Relaxed structures from a DFT study of interstitial O near the interface of amorphous SiO2 on amorphous InGaZnO4

They can include metastable forms and reference structures, such as a clean host or a free molecule. Learned potentials proposed many of the starting structures, and made any amorphous part.

A periodic cell (Ga20In20O151Si35Zn20, charge +1, net moment 1 μB), relaxed in r2SCAN:
246
Lattice="11 0 0 0 11 0 0 0 26.3236" pbc="T T T"
O 7.676 10.102 0.131
Si 9.337 10.096 0.111
O 4.697 10.261 0.103
O 6.671 1.874 0.412
Zn 0.418 5.736 0.482
O 1.595 7.378 0.52
O 9.891 0.574 0.571
Zn 8.705 2.154 0.614
O 1.926 2.337 0.606
O 4.557 3.667 0.625
O 1.967 10.273 0.707
Ga 6.235 0.132 0.755
O 9.527 6.048 0.847
In 5.473 5.794 1.021
O 6.604 7.609 1.111
O 10.005 9.037 1.147
In 0.814 0.773 1.554
Zn 2.776 3.662 1.797
In 8.612 7.568 1.81
Ga 1.035 8.605 1.909
O 0.983 4.677 2.108
O 8.966 3.23 2.183
O 6.152 10.685 2.509
O 4.234 5.48 2.643
O 7.262 5.634 2.647
Zn 4.645 9.381 2.719
O 2.782 8.513 2.825
Ga 10.613 3.62 2.861
O 0.04 7.412 3.053
O 0.678 10.204 3.076
O 0.407 1.989 3.183
O 5.911 2.699 3.2
O 3.618 0.001 3.344
Zn 7.787 2.583 3.542
O 3.201 3.099 3.637
O 8.222 8.547 3.599
Ga 4.836 4.093 3.725
Zn 0.878 5.83 3.838
Zn 3.679 7.014 3.758
Zn 7.586 10.309 3.828
O 6.816 5.3 3.852
In 5.196 1.005 4.129
Ga 2.27 10.03 4.068
O 8.586 0.91 4.227
O 5.176 8.196 4.327
O 10.379 4.503 4.514
In 10.667 0.672 4.68
In 10.008 8.141 4.725
O 2.421 6.15 4.948
Zn 6.873 7.578 4.954
Ga 2.637 2.244 5.163
O 1.753 0.634 5.347
O 6.362 10.768 5.366
O 4.831 4.656 5.488
In 8.444 4.894 5.543
O 7.34 3.147 5.558
O 8.518 6.902 5.62
O 2.567 9.089 5.629
O 10.418 9.876 5.698
O 4.321 1.861 5.901
Zn 5.064 9.289 6.03
O 0.182 7.039 6.128
O 10.149 1.907 6.326
Ga 3.208 5.022 6.326
In 7.99 1.224 6.387
O 1.946 3.565 6.353
Zn 10.961 3.682 6.386
Ga 1.915 7.568 6.464
Ga 5.694 3.545 6.755
O 6.302 7.979 7.017
In 2.064 10.509 7.237
O 9.574 4.83 7.34
O 3.05 6.46 7.426
O 6.198 1.856 7.597
O 6.731 4.932 7.619
Ga 10.17 6.632 7.631
Zn 10.095 9.832 7.614
O 4.271 10.152 7.565
Ga 4.575 0.971 7.708
O 8.221 10.591 7.667
O 4.09 3.938 7.922
Ga 7.569 8.897 7.974
O 2.804 1.286 8.19
O 9.262 8.118 8.211
O 1.587 8.634 8.152
O 0.376 0.008 8.418
Zn 10.412 1.665 8.37
Ga 2.45 3.058 8.433
Zn 5.787 6.632 8.432
O 8.556 2.26 8.471
Ga 8.004 4.041 8.678
O 0.605 3.249 8.769
O 0.469 6.136 8.864
Ga 6.914 1.46 9.402
In 2.362 7.013 9.401
O 4.417 7.649 9.496
O 5.111 0.712 9.661
Ga 10.83 4.644 9.723
O 6.904 9.061 9.69
In 4.824 9.62 9.815
O 6.667 3.301 9.928
Zn 4.881 4.107 9.881
O 8.998 4.959 9.947
Zn 0.967 9.674 9.973
O 3.168 3.055 10.239
O 6.314 6.094 10.431
O 3.52 5.578 10.583
O 2.885 10.145 10.727
O 10.353 10.382 10.815
O 7.716 0.712 10.88
In 3.153 1.151 10.97
In 8.417 9.655 10.984
O 1.425 8.037 11.09
Ga 7.962 5.872 11.251
Ga 4.811 6.738 11.342
O 9.786 2.572 11.409
O 0.576 4.981 11.372
Zn 2.408 4.287 11.539
O 8.987 7.338 11.675
Ga 10.59 0.942 11.807
In 7.753 2.663 11.847
O 1.289 1.643 11.946
O 4.793 8.524 12.036
O 5.713 2.527 12.342
In 0.18 6.931 12.356
Zn 10.585 3.865 12.645
O 7.621 4.659 12.596
In 2.715 8.961 12.739
O 7.614 9.49 12.896
O 3.613 1.119 13.043
O 4.593 5.74 13.085
O 9.933 0.084 13.372
O 2.212 6.885 13.393
Si 5.115 1.548 13.529
O 2.483 4.182 13.465
Ga 5.774 9.208 13.546
O 5.938 0.145 13.645
O 10.228 5.54 13.643
Zn 8.543 7.897 13.592
O 10.442 8.425 13.68
O 1.385 10.219 13.741
Zn 7.917 0.221 13.79
In 5.969 4.23 13.914
Si 3.136 5.639 13.904
In 1.91 2.039 13.98
O 8.222 2.121 14.019
Si 10.849 9.929 14.121
O 10.863 2.7 14.153
O 6.627 7.736 14.389
O 4.081 9.221 14.507
O 5.109 2.538 14.78
Si 9.469 2.574 14.986
Si 9.759 5.483 15.19
O 8.653 6.68 15.412
O 9.09 4.056 15.532
O 3.437 5.655 15.492
O 6.377 5.293 15.559
Si 6.993 6.738 15.628
O 10.362 10.066 15.678
O 2.133 2.044 15.952
O 0.043 5.71 16.123
Si 4.044 9.697 16.078
O 9.71 1.573 16.226
O 5.376 10.594 16.266
O 7.889 10.778 16.45
O 2.73 10.529 16.487
Si 9.496 0.026 16.645
Si 3.587 5.114 17.019
O 6.634 7.425 17.042
Si 2.465 1.019 17.12
O 4.395 3.739 17.072
O 4.2 8.466 17.101
Si 6.503 0.183 17.241
O 6.308 1.781 17.402
O 2.083 4.943 17.622
Si 0.573 5.518 17.625
Si 4.955 2.52 17.942
Si 5.242 7.503 17.875
O 3.78 1.409 18.004
O 4.443 6.112 17.973
O 1.242 0.973 18.175
O 9.918 10.764 18.171
O 0.567 7.002 18.279
O 10.565 4.561 18.471
O 6.451 10.518 18.719
Si 10.909 0.733 19.023
O 10.039 2.079 19.267
O 5.717 8.065 19.329
O 5.335 3.073 19.428
O 2.598 8.092 19.618
Si 10.294 3.591 19.736
Si 1.139 7.392 19.722
Si 5.857 9.591 19.896
O 0.302 0.067 20.432
O 3.08 4.042 20.367
O 4.339 9.951 20.355
O 0.149 8.43 20.469
O 1.293 6.049 20.603
O 0.602 3.533 20.675
Si 4.651 3.844 20.651
O 9.046 4.125 20.66
O 5.247 5.34 20.878
Si 3.322 8.814 20.883
Si 1.739 4.578 21.065
O 6.731 9.748 21.243
Si 0.603 9.752 21.299
O 2.164 9.579 21.715
O 4.027 7.641 21.776
O 4.834 2.998 22.024
Si 4.996 6.383 22.085
Si 8.736 3.973 22.238
O 6.46 6.954 22.438
O 7.406 3.115 22.525
O 1.918 4.649 22.665
O 10.794 9.863 22.672
O 6.032 0.835 22.792
Si 6.722 10.374 22.754
O 8.882 8.069 22.904
Si 6.004 2.427 22.974
O 10.04 3.345 22.954
O 8.539 5.42 23.029
O 8.292 10.633 23.108
Si 7.837 6.895 23.236
O 4.361 5.519 23.34
Si 9.423 9.529 23.4
O 6.038 9.401 23.832
Si 2.913 4.974 23.875
O 5.659 2.796 24.523
Si 10.502 3.329 24.505
O 0.674 2.219 24.661
O 2.333 6.229 24.738
O 2.926 3.588 24.755
O 7.55 6.914 24.842
O 2.88 8.967 25.05
O 9.771 9.576 24.976
O 2.927 0.803 25.075
O 10.862 4.802 25.114
Si 2.168 2.252 25.31
O 9.091 3.049 25.308
In 8.648 5.183 25.557
In 6.116 8.435 25.587
Si 2.784 7.459 25.695
Si 3.113 10.373 25.869
Si 5.837 3.168 26.087
O 4.335 7.166 26.146
O 6.781 4.51 26.235

A periodic cell (Ga20In20O151Si35Zn20, charge +1, net moment 1 μB), relaxed in r2SCAN:
246
Lattice="11 0 0 0 11 0 0 0 26.3236" pbc="T T T"
O 7.676 10.102 0.131
Si 9.338 10.097 0.111
O 4.697 10.261 0.102
O 6.67 1.875 0.41
Zn 0.418 5.737 0.482
O 1.594 7.379 0.52
O 9.891 0.575 0.57
Zn 8.705 2.154 0.613
O 1.926 2.339 0.606
O 4.557 3.668 0.624
O 1.968 10.275 0.707
Ga 6.235 0.133 0.754
O 9.527 6.05 0.847
In 5.472 5.794 1.022
O 6.603 7.609 1.111
O 10.006 9.038 1.147
In 0.815 0.774 1.553
Zn 2.776 3.664 1.797
In 8.612 7.569 1.81
Ga 1.034 8.605 1.909
O 0.982 4.678 2.108
O 8.965 3.231 2.182
O 6.152 10.686 2.509
O 4.233 5.48 2.643
O 7.261 5.634 2.646
Zn 4.644 9.382 2.718
O 2.781 8.514 2.824
Ga 10.612 3.62 2.861
O 0.039 7.412 3.053
O 0.678 10.204 3.076
O 0.407 1.99 3.183
O 5.91 2.7 3.2
O 3.618 0.001 3.344
Zn 7.786 2.583 3.541
O 3.2 3.099 3.637
O 8.221 8.548 3.599
Ga 4.836 4.094 3.725
Zn 0.877 5.83 3.838
Zn 3.677 7.015 3.758
Zn 7.585 10.309 3.827
O 6.815 5.303 3.852
In 5.195 1.005 4.129
Ga 2.269 10.031 4.068
O 8.586 0.911 4.226
O 5.175 8.197 4.326
O 10.378 4.503 4.514
In 10.666 0.673 4.679
In 10.007 8.141 4.726
O 2.42 6.15 4.948
Zn 6.872 7.578 4.953
Ga 2.635 2.244 5.162
O 1.752 0.635 5.347
O 6.362 10.768 5.366
O 4.83 4.656 5.488
In 8.443 4.895 5.543
O 7.338 3.148 5.557
O 8.516 6.903 5.62
O 2.565 9.089 5.629
O 10.416 9.877 5.698
O 4.32 1.861 5.9
Zn 5.065 9.289 6.03
O 0.181 7.039 6.128
O 10.147 1.908 6.325
Ga 3.207 5.022 6.326
In 7.989 1.224 6.387
O 1.945 3.566 6.353
Zn 10.96 3.682 6.385
Ga 1.914 7.568 6.464
Ga 5.694 3.546 6.755
O 6.301 7.979 7.016
In 2.063 10.509 7.236
O 9.573 4.83 7.34
O 3.048 6.46 7.426
O 6.197 1.857 7.596
O 6.73 4.932 7.619
Ga 10.169 6.632 7.631
Zn 10.094 9.833 7.615
O 4.269 10.152 7.564
Ga 4.574 0.971 7.707
O 8.219 10.592 7.668
O 4.089 3.939 7.921
Ga 7.568 8.897 7.974
O 2.803 1.286 8.189
O 9.261 8.118 8.211
O 1.587 8.634 8.153
O 0.375 0.009 8.418
Zn 10.411 1.665 8.369
Ga 2.449 3.058 8.432
Zn 5.786 6.632 8.431
O 8.555 2.26 8.47
Ga 8.003 4.041 8.678
O 0.605 3.249 8.769
O 0.468 6.136 8.864
Ga 6.913 1.459 9.402
In 2.362 7.013 9.401
O 4.416 7.648 9.496
O 5.11 0.712 9.66
Ga 10.829 4.644 9.723
O 6.902 9.06 9.69
In 4.823 9.619 9.814
O 6.667 3.301 9.928
Zn 4.88 4.107 9.881
O 8.997 4.959 9.947
Zn 0.966 9.674 9.972
O 3.168 3.055 10.239
O 6.313 6.093 10.431
O 3.52 5.578 10.583
O 2.885 10.145 10.726
O 10.352 10.381 10.814
O 7.715 0.712 10.88
In 3.153 1.15 10.969
In 8.416 9.654 10.983
O 1.425 8.037 11.09
Ga 7.961 5.871 11.251
Ga 4.81 6.738 11.342
O 9.786 2.571 11.409
O 0.575 4.98 11.371
Zn 2.408 4.286 11.539
O 8.987 7.337 11.675
Ga 10.59 0.941 11.806
In 7.752 2.663 11.846
O 1.288 1.642 11.946
O 4.792 8.524 12.036
O 5.713 2.526 12.342
In 0.18 6.93 12.355
Zn 10.584 3.864 12.645
O 7.621 4.658 12.596
In 2.714 8.96 12.739
O 7.613 9.49 12.896
O 3.613 1.118 13.042
O 4.592 5.739 13.085
O 9.932 0.084 13.372
O 2.211 6.885 13.393
Si 5.115 1.547 13.528
O 2.482 4.182 13.465
Ga 5.774 9.208 13.546
O 5.937 0.145 13.644
O 10.227 5.539 13.642
Zn 8.543 7.897 13.592
O 10.442 8.425 13.679
O 1.384 10.219 13.741
Zn 7.916 0.22 13.79
In 5.969 4.229 13.914
Si 3.135 5.639 13.904
In 1.91 2.038 13.979
O 8.221 2.121 14.019
Si 10.848 9.929 14.121
O 10.863 2.699 14.153
O 6.627 7.736 14.389
O 4.081 9.22 14.506
O 5.108 2.537 14.78
Si 9.469 2.574 14.985
Si 9.758 5.482 15.189
O 8.653 6.68 15.411
O 9.089 4.056 15.532
O 3.436 5.656 15.492
O 6.377 5.293 15.559
Si 6.993 6.738 15.628
O 10.361 10.066 15.677
O 2.132 2.043 15.951
O 0.043 5.709 16.122
Si 4.044 9.697 16.078
O 9.71 1.573 16.225
O 5.375 10.594 16.265
O 7.889 10.778 16.449
O 2.73 10.528 16.487
Si 9.496 0.025 16.644
Si 3.587 5.114 17.018
O 6.635 7.424 17.042
Si 2.465 1.018 17.119
O 4.395 3.739 17.071
O 4.201 8.466 17.1
Si 6.502 0.183 17.239
O 6.308 1.782 17.401
O 2.083 4.944 17.622
Si 0.573 5.517 17.625
Si 4.955 2.52 17.941
Si 5.243 7.503 17.875
O 3.78 1.409 18.003
O 4.443 6.112 17.973
O 1.242 0.973 18.175
O 9.917 10.764 18.171
O 0.565 7.001 18.278
O 10.565 4.56 18.47
O 6.451 10.519 18.718
Si 10.909 0.733 19.022
O 10.039 2.078 19.267
O 5.718 8.066 19.329
O 5.334 3.073 19.426
O 2.597 8.092 19.617
Si 10.295 3.591 19.736
Si 1.138 7.391 19.721
Si 5.857 9.592 19.896
O 0.302 0.067 20.432
O 3.081 4.044 20.368
O 4.337 9.951 20.352
O 0.148 8.43 20.468
O 1.291 6.05 20.602
O 0.602 3.532 20.674
Si 4.651 3.845 20.651
O 9.047 4.125 20.66
O 5.25 5.339 20.878
Si 3.322 8.813 20.881
Si 1.739 4.579 21.065
O 6.729 9.752 21.243
Si 0.603 9.751 21.299
O 2.164 9.578 21.714
O 4.027 7.641 21.773
O 4.835 2.997 22.022
Si 4.996 6.384 22.084
Si 8.737 3.973 22.238
O 6.46 6.955 22.438
O 7.407 3.114 22.523
O 1.917 4.65 22.666
O 10.795 9.862 22.672
O 6.032 0.836 22.8
Si 6.722 10.375 22.755
O 8.882 8.069 22.904
Si 6.005 2.428 22.974
O 10.04 3.346 22.954
O 8.538 5.42 23.027
O 8.293 10.633 23.107
Si 7.837 6.895 23.236
O 4.36 5.52 23.339
Si 9.423 9.529 23.4
O 6.04 9.4 23.832
Si 2.912 4.976 23.874
O 5.659 2.803 24.522
Si 10.503 3.33 24.505
O 0.675 2.22 24.661
O 2.333 6.231 24.738
O 2.926 3.59 24.755
O 7.549 6.914 24.842
O 2.88 8.969 25.05
O 9.771 9.576 24.976
O 2.928 0.805 25.075
O 10.862 4.803 25.114
Si 2.168 2.253 25.31
O 9.091 3.05 25.307
In 8.648 5.184 25.557
In 6.116 8.435 25.587
Si 2.784 7.46 25.695
Si 3.114 10.374 25.869
Si 5.837 3.17 26.086
O 4.335 7.167 26.147
O 6.782 4.511 26.237

A periodic cell (Ga20In20O151Si35Zn20, charge +1, net moment 1 μB), relaxed in r2SCAN:
246
Lattice="11 0 0 0 11 0 0 0 26.3236" pbc="T T T"
Si 9.321 10.036 0.125
O 4.676 10.223 0.132
O 7.656 10.037 0.154
O 6.664 1.83 0.415
Zn 0.401 5.716 0.477
O 1.584 7.347 0.527
O 9.867 0.516 0.59
Zn 8.701 2.107 0.619
O 1.904 2.304 0.607
O 4.548 3.619 0.631
O 1.943 10.235 0.714
Ga 6.218 0.093 0.768
O 9.511 5.98 0.897
In 5.436 5.738 1.024
O 6.625 7.495 1.151
O 9.996 8.972 1.151
In 0.797 0.739 1.559
Zn 2.733 3.652 1.781
In 8.618 7.503 1.884
Ga 1.015 8.575 1.908
O 0.968 4.661 2.099
O 8.956 3.202 2.176
O 6.143 10.631 2.518
O 4.15 5.42 2.629
Zn 4.623 9.343 2.713
O 2.762 8.477 2.834
Ga 10.599 3.608 2.855
O 6.747 5.073 2.871
O 0.022 7.389 3.067
O 0.652 10.17 3.09
O 0.384 1.969 3.171
O 5.845 2.608 3.222
O 3.587 10.97 3.317
O 7.696 5.793 3.441
Zn 7.731 2.626 3.524
O 3.12 3.075 3.634
O 8.257 8.591 3.627
Ga 4.759 4.007 3.694
Zn 0.895 5.816 3.831
Zn 3.69 6.981 3.756
Zn 7.595 10.339 3.835
Ga 2.251 10.004 4.067
In 5.167 0.921 4.156
O 8.559 0.955 4.25
O 5.184 8.16 4.324
O 10.423 4.5 4.514
In 10.651 0.691 4.686
In 10.041 8.182 4.741
O 2.424 6.147 4.957
Zn 6.92 7.661 4.981
Ga 2.61 2.228 5.174
O 1.733 0.62 5.349
O 4.869 4.676 5.421
O 6.359 10.724 5.384
O 7.365 3.256 5.508
In 8.514 4.968 5.497
O 2.591 9.09 5.636
O 8.55 6.981 5.725
O 10.401 9.915 5.729
O 4.294 1.837 5.881
Zn 5.026 9.264 6.033
O 0.195 7.069 6.141
O 10.161 1.939 6.328
Ga 3.244 5.031 6.314
In 8.006 1.285 6.38
O 1.964 3.576 6.36
Zn 10.979 3.712 6.414
Ga 1.93 7.574 6.476
Ga 5.747 3.617 6.729
O 6.303 8.014 7.025
In 2.074 10.527 7.244
O 9.581 4.868 7.338
O 3.069 6.466 7.427
O 6.215 1.912 7.541
O 6.737 4.986 7.632
Ga 10.15 6.688 7.631
Zn 10.082 9.891 7.645
O 4.272 10.176 7.563
Ga 4.594 1.002 7.68
O 8.2 10.657 7.694
O 4.118 3.961 7.881
Ga 7.567 8.945 7.973
O 2.821 1.309 8.189
O 9.265 8.179 8.249
O 1.608 8.656 8.16
O 0.391 0.044 8.429
Zn 10.429 1.7 8.375
Ga 2.467 3.084 8.408
Zn 5.803 6.668 8.448
O 8.57 2.298 8.454
Ga 8.018 4.081 8.668
O 0.619 3.292 8.752
O 0.462 6.187 8.863
Ga 6.946 1.472 9.37
In 2.373 7.03 9.402
O 4.424 7.672 9.501
O 5.147 0.742 9.614
Ga 10.841 4.685 9.712
O 6.9 9.074 9.691
In 4.829 9.649 9.792
O 6.683 3.316 9.909
Zn 4.902 4.129 9.864
O 9.008 4.983 9.947
Zn 0.982 9.685 9.974
O 3.186 3.082 10.214
O 6.321 6.111 10.439
O 3.534 5.594 10.575
O 2.904 10.17 10.713
O 10.363 10.385 10.808
O 7.737 0.725 10.86
In 3.156 1.177 10.946
In 8.427 9.657 10.975
O 1.445 8.055 11.099
Ga 7.971 5.886 11.257
Ga 4.817 6.756 11.346
O 9.797 2.583 11.399
O 0.589 4.997 11.364
Zn 2.423 4.301 11.529
O 8.998 7.35 11.678
Ga 10.596 0.951 11.794
In 7.761 2.674 11.828
O 1.295 1.657 11.93
O 4.795 8.535 12.044
O 5.724 2.529 12.329
In 0.194 6.94 12.358
Zn 10.601 3.871 12.637
O 7.629 4.665 12.591
In 2.727 8.972 12.744
O 7.618 9.499 12.887
O 3.62 1.128 13.021
O 4.597 5.744 13.083
O 9.942 0.094 13.36
O 2.219 6.89 13.398
Si 5.12 1.554 13.516
O 2.486 4.185 13.454
Ga 5.78 9.216 13.549
O 5.94 0.151 13.647
O 10.241 5.543 13.64
Zn 8.555 7.912 13.594
O 10.455 8.436 13.676
O 1.393 10.237 13.737
Zn 7.922 0.232 13.763
In 5.978 4.235 13.906
Si 3.14 5.64 13.903
In 1.917 2.035 13.97
O 8.226 2.126 14.004
O 10.869 2.7 14.147
Si 10.856 9.942 14.114
O 6.643 7.75 14.393
O 4.087 9.223 14.512
O 5.108 2.546 14.766
Si 9.473 2.573 14.976
Si 9.765 5.481 15.186
O 8.663 6.681 15.411
O 9.09 4.055 15.521
O 3.438 5.645 15.491
O 6.382 5.3 15.551
Si 7.003 6.743 15.628
O 10.362 10.073 15.668
O 2.138 2.03 15.943
O 0.047 5.695 16.126
Si 4.048 9.689 16.087
O 9.702 1.572 16.219
O 5.381 10.581 16.282
O 2.732 10.518 16.494
O 7.892 10.765 16.475
Si 9.497 0.024 16.645
Si 3.591 5.102 17.018
O 6.639 7.421 17.044
Si 2.468 1.011 17.118
O 4.402 3.729 17.069
O 4.199 8.453 17.103
Si 6.505 0.17 17.261
O 6.312 1.77 17.412
O 2.088 4.929 17.623
Si 0.574 5.497 17.629
Si 4.957 2.511 17.945
Si 5.245 7.492 17.876
O 3.782 1.401 18.002
O 4.449 6.099 17.973
O 1.247 0.975 18.177
O 9.934 10.751 18.165
O 0.56 6.978 18.289
O 10.57 4.535 18.472
O 6.444 10.511 18.743
Si 10.919 0.717 19.025
O 10.04 2.055 19.274
O 5.714 8.05 19.333
O 5.33 3.063 19.432
O 2.59 8.066 19.63
Si 10.293 3.568 19.74
Si 1.129 7.369 19.733
Si 5.848 9.572 19.912
O 0.314 0.045 20.431
O 3.078 4.035 20.381
O 4.326 9.926 20.366
O 0.138 8.41 20.475
O 1.277 6.03 20.618
O 0.599 3.511 20.682
Si 4.648 3.825 20.661
O 9.041 4.096 20.66
O 5.255 5.315 20.897
Si 3.313 8.786 20.895
Si 1.732 4.56 21.077
Si 0.597 9.73 21.307
O 6.71 9.709 21.269
O 2.155 9.547 21.731
O 4.02 7.612 21.786
O 4.827 2.964 22.025
Si 4.992 6.358 22.102
Si 8.724 3.939 22.237
O 7.397 3.073 22.522
O 6.449 6.935 22.468
O 1.907 4.626 22.678
O 10.78 9.847 22.675
O 6.014 0.795 22.809
Si 6.708 10.334 22.781
O 8.879 8.038 22.908
Si 5.995 2.388 22.976
O 10.027 3.313 22.956
O 8.524 5.385 23.021
O 8.28 10.602 23.12
Si 7.838 6.86 23.245
O 4.353 5.488 23.351
Si 9.414 9.499 23.406
Si 2.907 4.94 23.885
O 6.043 9.367 23.878
O 5.65 2.761 24.524
Si 10.488 3.302 24.506
O 0.663 2.193 24.66
O 2.92 3.55 24.761
O 2.335 6.189 24.762
O 7.566 6.876 24.855
O 9.757 9.536 24.985
O 2.913 0.766 25.086
O 10.839 4.779 25.114
O 2.868 8.934 25.059
Si 2.155 2.216 25.313
O 9.084 3.012 25.317
In 8.635 5.145 25.59
In 6.15 8.381 25.631
Si 2.78 7.429 25.709
Si 3.1 10.337 25.883
Si 5.828 3.124 26.088
O 6.766 4.468 26.239
O 4.333 7.147 26.169

A periodic cell (Ga20In20O151Si35Zn20, charge +2), relaxed in r2SCAN:
246
Lattice="11 0 0 0 11 0 0 0 26.3236" pbc="T T T"
O 7.675 10.089 0.135
Si 9.337 10.086 0.116
O 4.68 10.243 0.166
O 6.67 1.872 0.426
Zn 0.445 5.726 0.452
O 1.615 7.365 0.543
O 9.88 0.566 0.586
Zn 8.702 2.149 0.611
O 1.927 2.324 0.609
O 4.567 3.675 0.643
O 1.943 10.253 0.72
Ga 6.239 0.126 0.752
O 9.557 6.039 0.835
In 5.516 5.79 1.054
O 6.625 7.613 1.137
O 10.007 9.03 1.159
In 0.803 0.776 1.552
Zn 2.793 3.649 1.782
In 8.636 7.534 1.83
Ga 1.032 8.62 1.893
O 1.004 4.68 2.104
O 8.98 3.234 2.18
O 6.161 10.709 2.52
O 4.253 5.507 2.661
O 7.327 5.634 2.669
Zn 4.637 9.411 2.679
O 2.785 8.535 2.831
Ga 10.629 3.634 2.852
O 0.041 7.428 3.06
O 0.672 10.216 3.095
O 0.415 2.001 3.186
O 5.926 2.75 3.224
O 3.625 0.018 3.361
Zn 7.799 2.603 3.537
O 3.206 3.114 3.641
O 8.217 8.536 3.621
Ga 4.827 4.123 3.74
Zn 0.905 5.844 3.801
Zn 3.685 7.04 3.756
Zn 7.591 10.308 3.825
O 6.83 5.483 3.916
In 5.209 1.032 4.119
Ga 2.273 10.04 4.067
O 8.588 0.922 4.225
O 5.192 8.216 4.324
O 10.39 4.519 4.509
In 10.671 0.683 4.673
In 10.02 8.165 4.73
Zn 6.874 7.531 4.931
O 2.421 6.171 4.951
Ga 2.642 2.25 5.159
O 1.752 0.648 5.361
O 6.376 10.799 5.37
O 4.834 4.678 5.502
In 8.464 4.913 5.521
O 7.353 3.174 5.564
O 2.558 9.102 5.635
O 8.531 6.927 5.664
O 10.382 9.904 5.714
O 4.325 1.872 5.905
Zn 5.09 9.317 6.013
O 0.177 7.068 6.143
O 10.15 1.922 6.328
Ga 3.205 5.034 6.326
In 7.987 1.227 6.375
O 1.952 3.571 6.36
Zn 10.968 3.701 6.368
Ga 1.917 7.574 6.455
Ga 5.703 3.563 6.756
O 6.316 7.985 6.993
In 2.079 10.522 7.238
O 9.573 4.843 7.338
O 3.039 6.468 7.429
O 6.212 1.877 7.596
O 6.724 4.944 7.644
Ga 10.158 6.653 7.636
Zn 10.084 9.862 7.626
O 4.288 10.162 7.555
Ga 4.593 0.982 7.699
O 8.2 10.623 7.706
O 4.097 3.952 7.929
Ga 7.57 8.908 7.969
O 2.824 1.288 8.219
O 9.266 8.146 8.235
O 1.597 8.657 8.173
O 0.381 0.028 8.425
Zn 10.426 1.691 8.353
Ga 2.462 3.069 8.432
Zn 5.787 6.635 8.421
O 8.572 2.269 8.484
Ga 8.009 4.048 8.678
O 0.619 3.262 8.776
O 0.457 6.16 8.873
Ga 6.946 1.444 9.394
In 2.363 7.016 9.399
O 4.426 7.646 9.486
O 5.144 0.706 9.658
Ga 10.833 4.658 9.718
O 6.904 9.044 9.689
In 4.829 9.618 9.799
O 6.682 3.285 9.943
Zn 4.899 4.119 9.87
O 8.999 4.962 9.953
Zn 0.971 9.659 9.952
O 3.189 3.063 10.244
O 6.302 6.074 10.437
O 3.509 5.591 10.584
O 2.89 10.138 10.713
O 10.36 10.362 10.798
O 7.744 0.702 10.898
In 3.151 1.145 10.931
In 8.432 9.604 10.978
O 1.424 8.045 11.096
Ga 7.957 5.879 11.247
Ga 4.805 6.739 11.342
O 9.807 2.569 11.407
O 0.575 4.98 11.373
Zn 2.415 4.289 11.535
O 8.974 7.351 11.678
Ga 10.597 0.927 11.787
In 7.777 2.68 11.837
O 1.294 1.626 11.93
O 4.79 8.52 12.041
O 5.741 2.528 12.37
In 0.193 6.925 12.367
O 7.633 4.666 12.598
Zn 10.608 3.86 12.651
In 2.716 8.965 12.741
O 7.611 9.482 12.901
O 3.625 1.101 13.012
O 4.588 5.728 13.081
O 9.924 0.071 13.347
O 2.214 6.881 13.393
Si 5.114 1.526 13.522
O 2.473 4.173 13.461
O 10.237 5.532 13.644
Zn 8.545 7.892 13.612
Ga 5.765 9.192 13.557
O 5.946 0.136 13.659
O 10.44 8.422 13.675
O 1.377 10.228 13.737
Zn 7.924 0.221 13.753
In 5.977 4.247 13.899
Si 3.131 5.628 13.907
In 1.911 2.014 13.959
O 8.22 2.113 14.01
O 10.862 2.68 14.147
Si 10.842 9.928 14.12
O 6.631 7.719 14.383
O 4.078 9.22 14.511
O 5.091 2.549 14.755
Si 9.466 2.564 14.985
Si 9.766 5.474 15.194
O 8.656 6.674 15.404
O 9.087 4.048 15.518
O 3.443 5.64 15.49
O 6.384 5.28 15.559
Si 6.996 6.729 15.636
O 10.344 10.067 15.667
O 2.185 2.032 15.924
O 0.043 5.698 16.131
Si 4.04 9.687 16.091
O 9.701 1.565 16.222
O 5.371 10.585 16.275
O 2.724 10.518 16.494
O 7.881 10.768 16.466
Si 9.486 0.019 16.653
Si 3.588 5.1 17.022
O 6.63 7.417 17.041
Si 2.47 1.012 17.118
O 4.404 3.727 17.067
O 4.196 8.449 17.102
Si 6.496 0.172 17.257
O 6.299 1.773 17.402
O 2.084 4.925 17.617
Si 0.575 5.504 17.637
Si 5.239 7.493 17.886
O 3.774 1.405 18.011
Si 4.954 2.515 17.958
O 4.446 6.097 17.974
O 1.22 1.003 18.137
O 9.924 10.757 18.172
O 0.572 6.987 18.286
O 10.568 4.543 18.475
O 6.439 10.515 18.736
Si 10.913 0.732 19.021
O 10.035 2.068 19.28
O 5.717 8.059 19.334
O 5.329 3.069 19.439
O 2.596 8.072 19.634
Si 10.296 3.582 19.749
Si 1.132 7.381 19.735
Si 5.848 9.583 19.914
O 0.347 0.06 20.412
O 3.081 4.053 20.376
O 4.327 9.937 20.363
O 0.141 8.427 20.47
O 1.272 6.04 20.62
O 0.606 3.52 20.683
Si 4.65 3.844 20.666
O 9.048 4.12 20.668
O 5.26 5.334 20.891
Si 3.317 8.797 20.899
Si 1.736 4.574 21.08
Si 0.604 9.747 21.3
O 6.716 9.739 21.264
O 2.157 9.554 21.736
O 4.032 7.629 21.79
O 4.828 2.994 22.036
Si 5.003 6.374 22.1
Si 8.737 3.962 22.245
O 7.402 3.111 22.531
O 6.465 6.95 22.457
O 1.921 4.643 22.681
O 10.774 9.885 22.657
O 6.023 0.833 22.809
Si 6.706 10.369 22.774
O 8.889 8.063 22.916
Si 6.001 2.425 22.985
O 10.04 3.325 22.955
O 8.547 5.409 23.044
O 8.274 10.621 23.135
Si 7.847 6.886 23.246
O 4.367 5.508 23.354
Si 9.421 9.529 23.406
Si 2.923 4.954 23.888
O 6.011 9.407 23.859
O 5.663 2.8 24.536
Si 10.51 3.308 24.501
O 0.678 2.193 24.663
O 2.937 3.561 24.759
O 2.352 6.197 24.777
O 7.56 6.906 24.854
O 9.783 9.573 24.983
O 2.93 0.778 25.094
O 10.877 4.781 25.106
O 2.894 8.946 25.073
Si 2.172 2.229 25.311
O 9.099 3.037 25.31
In 8.665 5.171 25.551
In 6.13 8.414 25.593
Si 2.808 7.437 25.719
Si 3.108 10.351 25.892
Si 5.842 3.171 26.097
O 4.361 7.152 26.171
O 6.8 4.503 26.254
